Relaxed structures: R-3m KErS2(10-11) on I-42d CuGaS2(110)

4 cells of KErS2(10-11) on 3 of CuGaS2(110), with [01-1-1] along [1-10]; the film is strained by +2.5% and −1.8% in the plane and +0.0% along its normal. The learned potential PET-MAD placed the film on the substrate, for up to three pairs of terminations. DFT then relaxed up to 6 Å on each side of the interface, with the rest of the substrate held and the rest of the film rigid, and the same atoms of each slab alone.

The interface (36 Cu, 24 Er, 36 Ga, 24 K and 120 S atoms), relaxed in r2SCAN+rVV10:
240
Lattice="4.3727 6.0972 0 -14.9392 6.0972 0 0 0 57.6" pbc="T T F"
S -3.189 2.336 7.116
S -11.691 8.434 7.116
S -5.254 8.434 7.116
S -7.486 5.406 7.44
S -1.048 5.406 7.44
S -9.55 11.504 7.44
Cu -7.807 3.237 7.969
Cu -1.369 3.237 7.969
Ga -12.011 6.47 7.961
Ga -5.573 6.471 7.961
Ga 0.864 6.471 7.961
Cu -9.871 9.334 7.969
Cu -4.084 2.87 9.137
Cu -12.586 8.968 9.137
Cu -6.149 8.968 9.137
S 0.088 2.283 9.348
S -10.68 5.25 9.315
S -4.242 5.25 9.315
S 2.195 5.25 9.315
Ga -8.563 6.092 9.313
Ga -2.126 6.092 9.313
Ga 4.312 6.092 9.313
S -8.414 8.38 9.348
S -1.976 8.38 9.348
S -3.174 2.287 11.182
Ga -7.451 3.061 11.192
Ga -1.013 3.061 11.192
S -7.455 5.346 11.199
S -1.018 5.346 11.199
Cu -11.732 6.092 11.177
Cu -5.294 6.093 11.177
Cu 1.143 6.093 11.177
S -11.676 8.384 11.182
S -5.239 8.384 11.182
Ga -9.515 9.158 11.192
S -9.52 11.443 11.199
Cu 0 0 13.068
S 0.029 2.285 13.07
Ga -4.251 3.049 13.068
Ga 2.186 3.049 13.068
S -10.657 5.336 13.066
S -4.219 5.337 13.066
S 2.218 5.337 13.066
Cu -8.502 6.097 13.068
Cu -2.065 6.097 13.068
S -8.472 8.382 13.07
S -2.035 8.382 13.07
Ga -6.316 9.146 13.068
S -3.187 2.288 14.946
Cu -7.47 3.049 14.944
Cu -1.032 3.049 14.944
S -7.44 5.334 14.942
S -1.003 5.334 14.942
Ga -11.721 6.097 14.944
Ga -5.283 6.097 14.944
Ga 1.154 6.097 14.944
S -11.689 8.385 14.946
S -5.252 8.385 14.946
Cu -9.534 9.146 14.944
S -9.505 11.431 14.942
Ga 0 0 16.82
S 0.031 2.288 16.818
Cu -4.251 3.049 16.82
Cu 2.186 3.049 16.82
S -10.659 5.334 16.821
S -4.221 5.334 16.821
S 2.216 5.334 16.821
Ga -8.502 6.097 16.82
Ga -2.065 6.097 16.82
S -8.47 8.385 16.818
S -2.033 8.385 16.818
Cu -6.316 9.146 16.82
S -3.189 2.285 18.694
Ga -7.47 3.049 18.695
Ga -1.032 3.049 18.695
S -7.438 5.337 18.697
S -1.001 5.337 18.697
Cu -11.721 6.097 18.695
Cu -5.283 6.097 18.695
Cu 1.154 6.097 18.695
S -11.691 8.382 18.694
S -5.254 8.382 18.694
Ga -9.534 9.146 18.695
S -9.503 11.434 18.697
Cu 0 0 20.571
S 0.029 2.285 20.573
Ga -4.251 3.049 20.571
Ga 2.186 3.049 20.571
S -10.657 5.336 20.569
S -4.219 5.337 20.569
S 2.218 5.337 20.569
Cu -8.502 6.097 20.571
Cu -2.065 6.097 20.571
S -8.472 8.382 20.573
S -2.035 8.382 20.573
Ga -6.316 9.146 20.571
S -3.187 2.288 22.449
Cu -7.47 3.049 22.447
Cu -1.032 3.049 22.447
S -7.44 5.334 22.445
S -1.003 5.334 22.445
Ga -11.721 6.097 22.447
Ga -5.283 6.097 22.447
Ga 1.154 6.097 22.447
S -11.689 8.385 22.449
S -5.252 8.385 22.449
Cu -9.534 9.146 22.447
S -9.505 11.431 22.445
S 0.048 2.291 24.289
S -4.189 5.32 24.284
S 2.251 5.309 24.321
Ga -14.924 6.111 24.31
Ga -8.502 6.103 24.336
Ga -2.022 6.103 24.329
S -8.51 8.373 24.31
S -2.037 8.412 24.333
Cu -6.373 9.154 24.316
Cu -4.226 3.018 24.388
S -10.666 5.347 24.351
Cu -12.725 9.112 24.389
S -0.816 5.304 26.131
Cu -5.344 6.061 26.118
S -9.495 11.35 26.141
S -3.097 2.145 26.19
Ga -0.937 2.997 26.237
Ga -7.531 3.136 26.176
S -5.27 8.376 26.185
Ga -9.686 9.059 26.182
S -7.508 5.411 26.297
S -11.782 8.255 26.303
Cu -11.666 5.941 26.42
Cu 1.433 5.877 26.404
Cu -2.276 6.445 27.334
Ga -6.769 9.69 27.28
Ga -4.432 3.475 27.375
Cu 3.966 6.06 27.589
S -4.141 5.525 27.953
S -8.513 8.538 28.037
S 0.004 2.11 28.054
S -1.983 8.55 28.057
Cu -8.508 6.247 28.297
Ga -12.773 8.99 28.328
S 2.176 5.143 28.411
S -10.608 5.381 28.403
K -5.455 7.697 29.719
K -0.349 6.242 29.806
S -12.167 8.014 30.308
S -8.14 6.381 30.585
S -0.868 3.584 30.913
S -4.528 5.038 30.994
Er -10.687 5.869 31.377
Er 0.376 1.429 31.6
Er -6.885 4.357 31.723
Er -3.187 3.03 31.854
S -5.108 9.676 32.321
S -8.795 11.323 32.314
S 2.33 6.687 32.413
S -1.313 8.107 32.433
K -11.481 9.867 32.814
K -7.796 8.352 33.01
K -0.216 5.24 33.322
K -3.971 6.804 33.287
S -10.362 6.856 33.882
S 0.875 2.293 34.036
S -6.652 5.346 34.115
S -2.871 3.846 34.251
Er -9.132 4.595 34.896
Er -12.82 6.109 34.86
Er -1.607 1.511 34.954
Er -5.372 3.046 34.969
S 0.274 6.913 35.822
S -3.461 8.437 35.822
S -7.196 9.961 35.822
S -10.931 11.486 35.822
K 1.399 3.969 36.621
K -2.336 5.494 36.621
K -6.071 7.018 36.621
K -9.805 8.542 36.621
S -1.211 2.551 37.42
S -4.946 4.075 37.42
S -8.681 5.599 37.42
S -12.415 7.123 37.42
Er 0.055 0.289 38.323
Er -3.68 1.814 38.323
Er -7.415 3.338 38.323
Er -11.15 4.862 38.323
S 1.958 5.649 39.226
S -1.777 7.173 39.226
S -5.512 8.697 39.226
S -9.247 10.222 39.226
K -0.652 4.229 40.025
K -4.387 5.754 40.025
K -8.121 7.278 40.025
K -11.856 8.802 40.025
S 0.473 1.287 40.824
S -3.262 2.811 40.824
S -6.997 4.335 40.824
S -10.731 5.859 40.824
Er 2.377 6.647 41.727
Er -1.358 8.171 41.727
Er -5.093 9.695 41.727
Er -8.828 11.22 41.727
S -0.093 5.909 42.631
S -3.828 7.433 42.631
S -7.563 8.958 42.631
S -11.297 10.482 42.631
K 1.032 2.966 43.429
K -2.702 4.49 43.429
K -6.437 6.014 43.429
K -10.172 7.538 43.429
S -1.578 1.547 44.229
S -5.312 3.071 44.229
S -9.047 4.595 44.229
S -12.782 6.12 44.229
Er 0.317 6.909 45.16
Er -3.405 8.446 45.169
Er -7.152 9.957 45.16
Er -10.875 11.495 45.169
S 1.565 4.554 45.988
S -2.187 6.093 46.006
S -5.904 7.602 45.988
S -9.657 9.141 46.006
K -1.106 3.164 46.961
K -4.763 4.66 47.02
K -8.576 6.212 46.961
K -12.233 7.709 47.02
S -3.724 1.747 47.705
S -11.194 4.796 47.705
S 0.053 0.273 47.759
S -7.417 3.322 47.759
Er 1.888 5.474 48.438
Er -5.582 8.523 48.438
Er -1.84 6.927 48.496
Er -9.31 9.976 48.496
S -0.469 4.913 49.515
S -7.938 7.962 49.515
S -4.229 6.543 49.576
S -11.699 9.592 49.576
K 0.613 2.206 50.417
K -6.857 5.255 50.417

The strained slab of R-3m KErS2(10-11) alone (24 Er, 24 K and 48 S atoms), relaxed in r2SCAN+rVV10:
96
Lattice="4.3727 6.0972 0 -14.9392 6.0972 0 0 0 34.56" pbc="T T F"
K 1.785 4.634 6.947
K -5.682 7.685 6.95
S -0.835 3.355 7.835
S -8.304 6.405 7.836
S -4.601 4.968 7.876
S -12.071 8.017 7.875
Er -3.22 2.983 8.914
Er -10.689 6.032 8.914
Er 0.528 1.396 8.962
Er -6.941 4.445 8.963
S 2.366 6.618 9.614
S -5.103 9.666 9.614
S -1.327 8.194 9.673
S -8.797 11.242 9.673
K -0.303 5.275 10.321
K -7.772 8.324 10.323
K -3.95 6.761 10.382
K -11.419 9.81 10.382
S 0.845 2.302 11.37
S -2.869 3.813 11.353
S -6.624 5.35 11.37
S -10.339 6.862 11.354
Er -1.642 1.485 12.19
Er -5.366 3.022 12.194
Er -9.111 4.534 12.19
Er -12.836 6.071 12.194
S 0.268 6.874 13.088
S -3.467 8.399 13.088
S -7.201 9.923 13.088
S -10.936 11.447 13.088
K 1.394 3.93 13.886
K -2.341 5.455 13.886
K -6.076 6.979 13.886
K -9.811 8.504 13.886
S -1.216 2.512 14.686
S -4.951 4.036 14.686
S -8.686 5.56 14.686
S -12.421 7.085 14.686
Er 0.049 0.251 15.589
Er -3.686 1.775 15.589
Er -7.42 3.299 15.589
Er -11.155 4.824 15.589
S 1.952 5.61 16.492
S -1.782 7.135 16.492
S -5.517 8.659 16.492
S -9.252 10.183 16.492
K -0.657 4.191 17.291
K -4.392 5.715 17.291
K -8.127 7.239 17.291
K -11.862 8.764 17.291
S 0.468 1.248 18.09
S -3.267 2.772 18.09
S -7.002 4.296 18.09
S -10.737 5.821 18.09
Er 2.371 6.608 18.993
Er -1.364 8.132 18.993
Er -5.098 9.657 18.993
Er -8.833 11.181 18.993
S -0.098 5.87 19.896
S -3.833 7.395 19.896
S -7.568 8.919 19.896
S -11.303 10.443 19.896
K 1.027 2.927 20.695
K -2.708 4.451 20.695
K -6.443 5.975 20.695
K -10.178 7.5 20.695
S -1.583 1.508 21.494
S -5.318 3.032 21.494
S -9.053 4.557 21.494
S -12.787 6.081 21.494
Er 0.312 6.87 22.425
Er -3.411 8.408 22.434
Er -7.158 9.918 22.425
Er -10.88 11.456 22.434
S 1.56 4.515 23.254
S -2.193 6.054 23.271
S -5.91 7.564 23.254
S -9.662 9.103 23.271
K -1.112 3.125 24.227
K -8.581 6.174 24.227
K -4.769 4.622 24.285
K -12.238 7.67 24.285
S 0.048 0.234 25.025
S -3.729 1.708 24.97
S -7.422 3.283 25.025
S -11.199 4.757 24.97
Er 1.882 5.435 25.703
Er -5.587 8.484 25.703
Er -1.845 6.888 25.761
Er -9.315 9.937 25.761
S -0.474 4.874 26.781
S -4.235 6.504 26.842
S -7.944 7.923 26.781
S -11.704 9.553 26.842
K 0.607 2.168 27.682
K -6.862 5.216 27.682
